Relaxed structures from a DFT study of Mg on Ga's site at the threading screw (c-type) dislocation in GaN (P63mc)

They can include metastable forms and reference structures, such as a clean host or a free molecule. Learned potentials proposed many of the starting structures, and made any amorphous part.

The defect in the dipole's cell (Ga335MgN336, charge -1), relaxed in r2SCAN:
672
Lattice="17.5781 -19.2567 2.5678 20.6375 19.2567 -2.5087 0 0 10.3674" pbc="T T T"
N 15.395 13.273 -1.387
N 16.974 10.524 -1.336
N 23.314 10.565 -1.3
N 24.896 13.33 -1.288
N 20.141 10.552 -1.239
N 18.549 13.313 -1.184
N 21.723 13.325 -1.156
N 23.293 16.094 -0.986
Ga 13.75 8.697 -0.918
Ga 26.522 8.728 -0.886
N 20.118 16.086 -0.942
Ga 15.351 11.443 -0.798
Ga 15.344 5.948 -0.657
Ga 24.922 5.988 -0.676
Ga 16.944 8.699 -0.681
Ga 23.329 8.729 -0.665
Ga 24.925 11.477 -0.729
Ga 20.135 8.718 -0.595
Ga 18.535 11.461 -0.616
Ga 21.73 11.472 -0.594
Ga 16.929 14.213 -0.572
Ga 18.542 5.962 -0.507
Ga 21.733 5.979 -0.51
Ga 20.124 14.215 -0.456
Ga 23.319 14.223 -0.506
Ga 16.953 3.212 -0.325
Ga 20.144 3.225 -0.276
Ga 23.325 3.244 -0.342
N 4.246 3.239 -0.249
Ga 18.51 16.958 -0.235
Ga 21.7 16.966 -0.22
Ga 12.197 0.461 0.022
Ga 15.385 0.466 -0.007
Ga 18.568 0.47 0.005
Ga 21.738 0.483 0.014
Ga 24.88 0.512 -0.009
N 32.801 3.21 0.006
N 7.493 3.228 0.06
N 9.262 0.387 0.236
Ga 2.628 2.287 0.234
Ga 23.375 -2.264 0.379
Ga 5.825 2.286 0.355
Ga 34.448 2.257 0.388
Ga 13.825 -2.284 0.483
N 9.051 5.946 0.502
N 31.229 5.968 0.476
Ga 26.553 -2.266 0.597
N 29.571 3.216 0.642
Ga 31.238 2.233 0.651
N 10.62 8.699 0.692
N 29.657 8.733 0.737
Ga 24.983 -5.02 0.769
N 8.948 -3.145 0.778
N 10.737 3.211 0.809
N 7.431 -5.924 0.922
Ga 12.244 -5.023 0.91
Ga 10.634 -2.244 0.94
Ga 9.048 2.384 0.874
Ga 7.392 5.031 0.873
Ga 32.866 5.01 0.853
N 28.063 5.97 0.931
N 12.221 5.941 0.972
N 13.794 8.692 1.038
Ga 10.651 -7.771 1.143
Ga 26.567 -7.791 1.071
N 31.444 -3.22 1.147
Ga 8.987 7.779 1.147
N 26.486 8.735 1.07
Ga 28.143 -4.993 1.157
N 15.396 11.433 1.156
N 24.9 11.499 1.226
N 5.813 -3.163 1.319
N 26.477 3.197 1.337
Ga 29.712 5.019 1.314
N 15.372 5.917 1.3
N 24.897 5.966 1.279
N 16.966 8.683 1.273
N 23.312 8.726 1.289
N 18.555 11.464 1.338
Ga 29.741 -7.787 1.438
Ga 9.063 -4.984 1.365
N 13.799 3.135 1.439
Ga 10.582 5.023 1.391
N 18.551 5.931 1.448
N 21.727 5.951 1.445
N 20.138 8.708 1.359
N 21.726 11.482 1.36
N 16.981 14.226 1.385
N 23.31 14.254 1.449
Ga 7.478 -7.771 1.5
N 34.529 -3.166 1.528
Mg 29.713 -2.191 1.493
Ga 12.164 7.786 1.535
Ga 28.115 7.803 1.547
N 20.14 14.238 1.498
N 16.971 3.164 1.632
N 23.327 3.189 1.615
Ga 13.758 10.536 1.644
Ga 31.343 -5.032 1.682
N 7.161 -0.371 1.666
N 28.231 0.414 1.733
N 20.151 3.179 1.68
Ga 26.523 10.567 1.718
N 18.553 16.997 1.719
N 21.715 17.003 1.734
Ga 5.876 -5.031 1.787
N 4.161 -0.39 1.809
Ga 28.106 2.323 1.849
Ga 26.524 5.067 1.816
Ga 15.347 7.781 1.84
Ga 24.928 7.816 1.85
Ga 15.372 13.255 1.841
Ga 7.395 -2.253 1.892
N 1.019 -0.408 1.858
N 32.855 -0.364 1.881
N 36.06 -0.407 1.928
N 15.413 0.393 1.949
Ga 13.751 5.026 1.869
Ga 16.952 10.525 1.895
Ga 23.332 10.563 1.93
Ga 24.928 13.319 1.94
N 12.25 0.288 1.977
N 18.588 0.418 1.962
N 21.774 0.426 1.971
N 24.975 0.422 1.954
Ga 18.545 7.79 1.999
Ga 21.737 7.807 2.003
Ga 20.138 10.549 1.991
Ga 18.54 13.29 2.044
Ga 32.87 -2.306 2.147
N 29.553 -0.202 2.07
Ga 12.229 2.218 2.055
Ga 16.95 5.041 2.099
Ga 23.336 5.063 2.085
Ga 21.731 13.304 2.072
Ga 4.246 -2.279 2.191
N 2.617 2.351 2.191
Ga 20.145 5.051 2.164
Ga 23.32 16.058 2.241
N 15.392 -16.03 2.309
N 18.607 -16.024 2.254
N 17.017 -2.337 2.279
N 20.209 -2.326 2.26
N 23.415 -2.32 2.339
Ga 8.804 0.343 2.311
Ga 15.381 2.287 2.318
Ga 24.938 2.318 2.282
N 34.442 2.346 2.347
N 5.803 2.379 2.305
Ga 20.125 16.044 2.286
N 13.837 -2.362 2.435
Ga 18.564 2.299 2.398
Ga 21.752 2.309 2.396
N 16.999 -13.29 2.505
N 20.21 -13.286 2.511
N 18.615 -5.072 2.484
N 21.814 -5.063 2.529
N 18.608 -10.549 2.606
N 17.011 -7.813 2.63
N 20.214 -7.807 2.614
N 15.42 -5.081 2.585
N 26.663 -2.33 2.582
Ga 2.595 0.461 2.592
Ga 5.714 0.473 2.587
N 31.233 2.471 2.645
N 13.787 -13.293 2.656
N 23.424 -13.292 2.691
N 15.402 -10.553 2.685
N 21.815 -10.547 2.682
N 23.416 -7.801 2.75
N 25.016 -5.048 2.726
Ga 17.007 -0.454 2.7
Ga 20.186 -0.445 2.702
Ga 23.379 -0.43 2.727
Ga 26.596 -0.419 2.74
Ga 34.458 0.437 2.692
Ga 37.644 0.452 2.671
Ga 31.321 0.579 2.686
Ga 17.009 -16.976 2.805
N 13.813 -7.816 2.796
Ga 13.846 -0.46 2.754
N 8.963 2.269 2.829
N 7.421 5.058 2.826
N 32.853 5.092 2.808
N 25.016 -10.554 2.913
N 12.2 -10.537 2.912
N 12.233 -5.091 2.862
N 10.68 -2.422 2.9
N 26.606 -7.801 3.028
Ga 18.62 -3.201 2.977
Ga 21.811 -3.188 3.01
Ga 4.199 3.211 2.978
Ga 15.413 -14.232 3.128
Ga 18.604 -14.223 3.061
Ga 21.791 -14.221 3.148
N 10.611 -7.77 3.1
N 28.214 -5.059 3.129
Ga 15.445 -3.211 3.067
Ga 10.716 -0.535 3.108
N 9.032 7.763 3.105
Ga 17.015 -11.474 3.238
Ga 20.202 -11.466 3.239
Ga 17.03 -5.962 3.203
Ga 20.214 -5.951 3.179
Ga 25.024 -3.161 3.176
Ga 32.877 3.208 3.233
Ga 15.431 -8.722 3.342
Ga 18.616 -8.713 3.255
Ga 21.801 -8.706 3.319
Ga 23.401 -5.938 3.302
N 9.011 -4.991 3.326
Ga 7.375 3.178 3.272
N 29.632 5.048 3.275
Ga 13.826 -11.475 3.389
Ga 23.385 -11.468 3.401
N 29.79 -7.805 3.396
Ga 13.855 -5.975 3.385
Ga 12.303 -3.241 3.366
N 10.627 4.968 3.353
Ga 24.98 -8.71 3.532
N 7.434 -7.753 3.458
N 29.977 -2.463 3.528
N 12.206 7.748 3.493
N 28.068 7.802 3.504
Ga 12.24 -8.707 3.572
Ga 26.572 -5.944 3.589
N 31.43 -5.093 3.638
N 13.795 10.523 3.6
Ga 10.65 -11.47 3.683
Ga 10.656 -5.934 3.728
N 5.846 -4.979 3.746
Ga 28.255 -3.226 3.703
Ga 8.979 5.925 3.726
Ga 31.291 5.947 3.702
N 26.488 10.568 3.674
N 27.956 2.28 3.803
N 13.797 4.983 3.826
N 26.458 5.055 3.771
N 15.379 7.76 3.795
N 24.894 7.81 3.804
N 16.97 10.531 3.848
N 15.388 13.294 3.794
Ga 9.064 -8.695 3.903
Ga 28.154 -8.712 3.862
N 7.429 -2.172 3.851
Ga 29.637 3.218 3.877
Ga 10.575 8.7 3.919
N 20.14 10.553 3.944
N 23.313 10.566 3.884
N 24.896 13.331 3.896
Ga 29.761 -5.966 4.019
Ga 9.079 -3.165 3.983
N 12.242 2.175 4
Ga 10.566 3.137 4.002
N 23.304 5.044 4.038
N 18.555 7.778 3.952
N 21.725 7.797 3.956
Ga 29.703 8.721 3.964
N 18.548 13.313 3.999
N 21.722 13.326 4.027
Ga 7.478 -5.93 4.149
N 32.999 -2.258 4.104
N 4.255 -2.232 4.147
Ga 29.727 -0.691 4.09
N 16.967 5.01 4.053
N 20.14 5.027 4.117
N 24.872 2.289 4.234
Ga 12.155 5.931 4.199
Ga 28.107 5.975 4.16
N 20.116 16.085 4.242
N 23.292 16.094 4.197
N 15.383 2.245 4.272
N 21.726 2.277 4.35
Ga 13.751 8.698 4.266
Ga 26.522 8.73 4.298
Ga 31.4 -3.299 4.409
N 18.558 2.264 4.352
Ga 15.348 11.452 4.385
Ga 5.895 -3.176 4.543
N 2.643 0.501 4.545
N 5.847 0.534 4.519
Ga 15.345 5.949 4.526
Ga 24.92 5.992 4.509
Ga 16.942 8.702 4.502
Ga 23.328 8.731 4.52
Ga 24.925 11.478 4.455
N 34.495 0.487 4.646
N 37.671 0.493 4.626
Ga 26.505 3.262 4.569
Ga 20.135 8.719 4.589
Ga 18.535 11.462 4.569
Ga 21.729 11.472 4.59
Ga 16.931 14.212 4.617
Ga 34.521 -3.224 4.747
N 13.776 -0.509 4.71
N 16.977 -0.491 4.655
N 20.158 -0.482 4.656
N 23.314 -0.477 4.68
N 26.401 -0.477 4.705
N 31.315 0.447 4.656
Ga 13.743 3.199 4.662
Ga 18.541 5.963 4.677
Ga 21.732 5.98 4.674
Ga 20.124 14.215 4.729
Ga 23.319 14.223 4.678
N 17.004 -16.916 4.762
Ga 23.325 3.245 4.842
N 18.601 -3.227 4.932
Ga 7.504 -0.404 4.904
Ga 28.018 0.504 4.921
N 4.247 3.239 4.935
Ga 16.954 3.212 4.859
Ga 20.144 3.225 4.908
Ga 18.509 16.956 4.95
N 18.604 -14.175 5.016
N 15.394 -3.232 5.024
N 21.806 -3.223 4.967
Ga 4.254 -0.449 5.043
Ga 21.699 16.965 4.964
N 15.405 -14.18 5.083
N 21.8 -14.168 5.101
N 20.214 -5.964 5.134
N 25.018 -3.219 5.136
Ga 1.051 -0.461 5.086
Ga 32.882 -0.499 5.077
N 10.464 -0.406 5.089
N 17.007 -11.442 5.192
N 20.209 -11.439 5.193
N 18.611 -8.704 5.209
N 17.008 -5.967 5.158
Ga 36.078 -0.474 5.151
Ga 12.197 0.461 5.205
Ga 15.385 0.466 5.177
Ga 18.57 0.47 5.189
Ga 21.741 0.483 5.197
Ga 24.885 0.515 5.173
N 7.493 3.227 5.244
N 32.815 3.219 5.193
N 13.807 -11.438 5.344
N 15.407 -8.704 5.297
N 21.817 -8.705 5.274
N 13.798 -5.962 5.341
N 23.422 -5.965 5.26
N 12.168 -3.206 5.329
N 23.411 -11.452 5.355
N 9.262 0.386 5.42
Ga 2.629 2.287 5.418
Ga 15.411 -16.063 5.535
Ga 18.597 -16.052 5.481
N 12.2 -8.699 5.528
N 25.017 -8.722 5.488
N 26.622 -5.966 5.548
Ga 17.01 -2.284 5.507
Ga 20.199 -2.279 5.487
Ga 5.825 2.285 5.539
N 10.609 -11.457 5.64
Ga 23.389 -2.265 5.559
Ga 34.455 2.257 5.571
Ga 17.01 -13.304 5.733
Ga 20.193 -13.296 5.74
N 10.592 -5.933 5.688
Ga 18.615 -5.035 5.713
N 28.248 -3.184 5.669
Ga 13.826 -2.283 5.667
N 9.051 5.945 5.685
N 31.231 5.968 5.66
Ga 18.608 -10.545 5.836
N 28.202 -8.732 5.82
Ga 20.208 -7.787 5.844
Ga 15.429 -5.038 5.815
Ga 21.804 -5.028 5.757
Ga 26.569 -2.241 5.786
Ga 31.255 2.221 5.815
N 29.587 3.21 5.827
Ga 13.833 -13.298 5.883
Ga 23.376 -13.303 5.917
Ga 15.425 -10.546 5.915
Ga 21.794 -10.543 5.911
N 9.021 -8.696 5.86
Ga 17.021 -7.791 5.86
N 10.62 8.697 5.875
N 29.657 8.732 5.921
Ga 13.834 -7.791 6.026
Ga 23.395 -7.785 5.978
N 29.803 -5.962 5.977
Ga 24.988 -5.017 5.955
N 8.948 -3.145 5.962
N 10.737 3.211 5.993
Ga 32.869 5.012 6.037
Ga 24.98 -10.554 6.14
Ga 12.239 -10.544 6.139
N 7.431 -5.923 6.106
Ga 12.245 -5.023 6.093
Ga 10.634 -2.244 6.123
Ga 9.048 2.384 6.057
Ga 7.392 5.03 6.056
N 28.067 5.966 6.115
N 12.221 5.94 6.155
N 13.794 8.691 6.222
Ga 10.651 -7.77 6.327
Ga 26.571 -7.784 6.254
N 31.395 -3.173 6.346
Ga 8.986 7.777 6.331
N 26.487 8.733 6.254
N 15.394 11.435 6.338
Ga 28.157 -5.012 6.351
N 24.9 11.498 6.41
Ga 9.063 -4.984 6.549
N 5.813 -3.163 6.502
N 26.493 3.179 6.526
Ga 29.715 5.012 6.496
N 15.372 5.917 6.483
N 24.902 5.959 6.464
N 16.966 8.684 6.456
N 20.138 8.708 6.543
N 23.314 8.724 6.474
N 18.554 11.465 6.522
N 21.726 11.482 6.544
Ga 29.744 -7.788 6.624
N 13.799 3.134 6.623
Ga 10.582 5.022 6.574
N 18.552 5.932 6.632
N 21.729 5.95 6.629
N 16.976 14.228 6.571
N 23.309 14.254 6.633
Ga 7.478 -7.77 6.684
N 34.522 -3.17 6.706
Ga 29.74 -2.215 6.71
Ga 12.164 7.785 6.718
Ga 28.116 7.8 6.73
N 20.138 14.238 6.682
N 7.161 -0.371 6.85
N 16.971 3.164 6.816
N 23.33 3.186 6.799
Ga 13.757 10.534 6.829
Ga 31.332 -5.037 6.869
N 28.243 0.356 6.904
N 20.152 3.179 6.864
Ga 26.523 10.566 6.902
N 18.547 16.996 6.902
N 21.713 17.003 6.918
Ga 5.875 -5.03 6.971
N 1.02 -0.408 7.042
N 4.162 -0.39 6.993
Ga 28.128 2.291 7.022
Ga 26.531 5.056 7
Ga 15.347 7.781 7.024
Ga 24.931 7.812 7.034
Ga 15.367 13.255 7.031
Ga 7.395 -2.253 7.076
N 32.875 -0.373 7.052
N 36.063 -0.41 7.111
N 15.413 0.393 7.133
N 18.588 0.418 7.145
N 24.976 0.416 7.138
Ga 13.751 5.026 7.052
Ga 16.95 10.526 7.078
Ga 23.333 10.561 7.113
Ga 24.927 13.319 7.123
N 29.536 -0.289 7.232
N 12.25 0.288 7.161
N 21.773 0.426 7.155
Ga 12.229 2.218 7.239
Ga 18.545 7.79 7.183
Ga 21.738 7.806 7.187
Ga 20.138 10.549 7.175
Ga 18.537 13.291 7.229
Ga 32.898 -2.293 7.343
Ga 16.95 5.041 7.282
Ga 20.146 5.051 7.348
Ga 23.338 5.06 7.269
Ga 21.73 13.304 7.256
N 18.609 -16.023 7.437
Ga 4.246 -2.279 7.375
N 20.207 -2.326 7.443
N 2.617 2.351 7.374
Ga 23.319 16.058 7.424
N 15.397 -16.028 7.493
N 17.016 -2.337 7.462
N 23.408 -2.323 7.518
Ga 8.804 0.343 7.495
Ga 15.381 2.287 7.502
Ga 24.942 2.313 7.466
N 34.442 2.341 7.532
N 5.803 2.378 7.488
Ga 20.122 16.044 7.47
N 13.837 -2.362 7.618
Ga 18.565 2.299 7.581
Ga 21.753 2.309 7.58
N 17 -13.29 7.688
N 20.211 -13.286 7.695
N 18.614 -5.072 7.667
N 21.812 -5.065 7.712
N 13.79 -13.29 7.841
N 18.608 -10.549 7.79
N 17.011 -7.813 7.814
N 20.213 -7.808 7.798
N 15.419 -5.081 7.768
N 26.635 -2.34 7.759
Ga 2.595 0.461 7.776
Ga 5.714 0.473 7.771
N 31.229 2.423 7.816
N 23.423 -13.293 7.874
N 15.403 -10.552 7.869
N 21.814 -10.548 7.866
N 23.414 -7.805 7.933
N 25.012 -5.056 7.911
Ga 13.846 -0.46 7.938
Ga 17.007 -0.454 7.884
Ga 20.186 -0.445 7.885
Ga 23.376 -0.433 7.91
Ga 26.585 -0.431 7.937
Ga 34.47 0.437 7.879
Ga 31.36 0.541 7.87
Ga 37.647 0.451 7.855
Ga 17.011 -16.976 7.989
N 13.813 -7.815 7.98
N 12.233 -5.091 8.046
N 8.962 2.268 8.013
N 7.421 5.057 8.01
N 32.847 5.078 7.993
N 25.015 -10.558 8.096
N 12.2 -10.537 8.096
N 10.68 -2.422 8.083
Ga 18.605 -14.223 8.245
N 26.601 -7.811 8.209
Ga 18.618 -3.201 8.16
Ga 21.805 -3.19 8.193
Ga 4.199 3.211 8.161
Ga 15.414 -14.231 8.311
Ga 21.791 -14.222 8.331
N 10.61 -7.77 8.284
N 28.206 -5.095 8.296
Ga 15.445 -3.211 8.251
Ga 10.716 -0.535 8.292
N 9.031 7.761 8.289
Ga 17.015 -11.473 8.422
Ga 20.201 -11.467 8.423
Ga 18.615 -8.713 8.439
Ga 17.03 -5.962 8.387
Ga 20.212 -5.952 8.363
Ga 25.002 -3.169 8.363
Ga 32.866 3.192 8.41
Ga 15.431 -8.721 8.526
Ga 21.799 -8.708 8.503
Ga 23.397 -5.943 8.487
N 9.011 -4.991 8.51
Ga 12.303 -3.241 8.549
Ga 7.375 3.178 8.456
N 10.627 4.967 8.536
N 29.633 5.036 8.457
Ga 13.827 -11.473 8.573
Ga 23.384 -11.47 8.584
N 7.434 -7.753 8.642
N 29.789 -7.809 8.58
Ga 13.855 -5.975 8.569
Ga 24.976 -8.715 8.716
N 29.931 -2.495 8.665
N 12.205 7.746 8.677
N 28.069 7.798 8.687
Ga 12.24 -8.706 8.756
Ga 26.564 -5.96 8.779
N 31.42 -5.096 8.814
N 13.793 10.52 8.784
Ga 10.651 -11.471 8.866
Ga 10.656 -5.934 8.912
N 5.845 -4.98 8.93
Ga 28.179 -3.262 8.867
Ga 8.979 5.924 8.909
Ga 31.288 5.942 8.885
N 26.489 10.567 8.858
Ga 28.153 -8.716 9.046
N 7.429 -2.172 9.034
N 27.955 2.252 8.978
N 13.796 4.982 9.01
N 26.461 5.047 8.954
N 15.379 7.759 8.979
N 24.896 7.807 8.988
Ga 9.064 -8.696 9.087
Ga 29.626 3.206 9.062
N 18.556 7.775 9.136
N 21.726 7.796 9.14
Ga 10.574 8.698 9.103
Ga 29.703 8.719 9.148
Ga 29.752 -5.971 9.212
Ga 9.079 -3.165 9.167
N 12.242 2.175 9.184
Ga 10.565 3.137 9.185
N 16.967 5.01 9.237
N 23.304 5.042 9.222
Ga 7.478 -5.93 9.333
N 32.991 -2.256 9.283
N 4.254 -2.232 9.331
Ga 29.712 -0.709 9.284
N 20.14 5.027 9.301
Ga 28.108 5.97 9.343
N 24.87 2.284 9.417
Ga 12.155 5.93 9.382
N 15.383 2.245 9.456
N 18.558 2.264 9.536
N 21.726 2.277 9.533
Ga 31.396 -3.311 9.607
Ga 5.894 -3.176 9.727
N 2.641 0.501 9.729
N 5.846 0.534 9.703
Ga 26.507 3.252 9.748
N 16.976 -0.491 9.839
N 20.156 -0.482 9.839
N 31.299 0.41 9.821
N 34.487 0.483 9.833
N 37.668 0.492 9.809
Ga 13.743 3.198 9.845
N 17.003 -16.917 9.946
Ga 34.513 -3.223 9.941
N 13.776 -0.509 9.894
N 23.309 -0.478 9.863
N 26.393 -0.486 9.893
N 18.597 -3.228 10.116
Ga 7.504 -0.404 10.088
Ga 28.009 0.489 10.134
N 18.603 -14.176 10.199
N 15.392 -3.233 10.207
N 21.795 -3.224 10.15
Ga 4.253 -0.449 10.226
N 15.403 -14.182 10.267
N 21.799 -14.169 10.285
N 17.006 -5.968 10.341
N 20.211 -5.966 10.317
N 24.985 -3.224 10.32
Ga 1.049 -0.461 10.27
Ga 32.877 -0.505 10.278
Ga 36.075 -0.475 10.337
N 10.464 -0.406 10.273
N 17.006 -11.444 10.376
N 20.208 -11.44 10.376
N 18.61 -8.705 10.393
N 23.415 -5.969 10.443
N 23.409 -11.454 10.538
N 13.804 -11.443 10.528
N 15.405 -8.706 10.481
N 21.814 -8.707 10.457
N 13.797 -5.963 10.525
N 12.167 -3.206 10.513
Ga 15.41 -16.064 10.719
Ga 18.596 -16.052 10.665
N 12.2 -8.701 10.712
N 25.012 -8.728 10.672
N 26.608 -5.983 10.735
Ga 17.008 -2.284 10.691
Ga 20.193 -2.279 10.671
N 10.608 -11.462 10.824
N 28.164 -3.228 10.769
Ga 17.008 -13.305 10.917
Ga 20.192 -13.297 10.924
N 10.592 -5.934 10.872
Ga 18.613 -5.035 10.897
Ga 21.801 -5.029 10.941
Ga 18.607 -10.546 11.02
N 9.021 -8.698 11.043
N 28.199 -8.737 11.004
Ga 17.02 -7.792 11.044
Ga 20.206 -7.788 11.028
Ga 15.428 -5.039 10.999
Ga 13.829 -13.305 11.067
Ga 23.375 -13.304 11.101
Ga 15.423 -10.549 11.099
Ga 21.793 -10.544 11.095
Ga 13.834 -7.792 11.21
Ga 23.393 -7.787 11.162
N 29.792 -5.963 11.167
Ga 24.978 -10.558 11.324
Ga 12.238 -10.547 11.322
